Relaxed structures from a DFT study of a free-standing 1.78 nm thick (11-20) film of MoP (P-6m2); 11 atomic layers

They can include metastable forms, forms that only their symmetry keeps from distorting, and reference structures, such as a clean host or a free molecule. Many lattices were held, and may come from another functional.

A film (11 Mo and 11 P atoms), relaxed in PBEsol:
22
Lattice="3.1801 0 0 0 5.6048 0 0 0 31.2" pbc="T T F"
P 1.59 1.969 7.482
Mo 0 0.175 7.884
Mo 0 2.763 9.23
P 1.59 4.629 9.197
P 1.59 1.833 10.801
Mo 0 5.581 10.815
Mo 0 2.779 12.4
P 1.59 4.646 12.412
P 1.59 1.838 13.998
Mo 0 5.583 14.017
Mo 0 2.774 15.6
P 1.59 4.629 15.6
P 1.59 1.838 17.202
Mo 0 5.583 17.183
Mo 0 2.779 18.8
P 1.59 4.646 18.788
P 1.59 1.833 20.399
Mo 0 5.581 20.385
Mo 0 2.763 21.97
P 1.59 4.629 22.003
Mo 0 0.175 23.316
P 1.59 1.969 23.718

A film (11 Mo and 11 P atoms), relaxed in r2SCAN:
22
Lattice="3.1801 0 0 0 5.6048 0 0 0 31.2" pbc="T T F"
P 1.59 1.958 7.384
Mo 0 0.15 7.767
Mo 0 2.758 9.144
P 1.59 4.634 9.108
P 1.59 1.838 10.739
Mo 0 5.578 10.743
Mo 0 2.78 12.357
P 1.59 4.656 12.365
P 1.59 1.848 13.978
Mo 0 5.585 13.992
Mo 0 2.781 15.6
P 1.59 4.643 15.6
P 1.59 1.848 17.222
Mo 0 5.585 17.208
Mo 0 2.78 18.843
P 1.59 4.656 18.835
P 1.59 1.838 20.461
Mo 0 5.578 20.457
Mo 0 2.758 22.056
P 1.59 4.634 22.092
Mo 0 0.15 23.433
P 1.59 1.958 23.816

A film (11 Mo and 11 P atoms, net moment 3.6 μB), relaxed in r2SCAN:
22
Lattice="3.1801 0 0 0 5.6048 0 0 0 31.2" pbc="T T F"
P 1.59 1.963 7.375
Mo 0 0.154 7.747
Mo 0 2.775 9.139
P 1.59 4.62 9.129
P 1.59 1.835 10.742
Mo 0 5.571 10.746
Mo 0 2.782 12.358
P 1.59 4.654 12.368
P 1.59 1.849 13.978
Mo 0 5.584 13.994
Mo 0 2.777 15.6
P 1.59 4.642 15.6
P 1.59 1.849 17.222
Mo 0 5.584 17.206
Mo 0 2.782 18.842
P 1.59 4.654 18.832
P 1.59 1.835 20.458
Mo 0 5.571 20.454
Mo 0 2.775 22.061
P 1.59 4.62 22.071
Mo 0 0.154 23.453
P 1.59 1.963 23.825
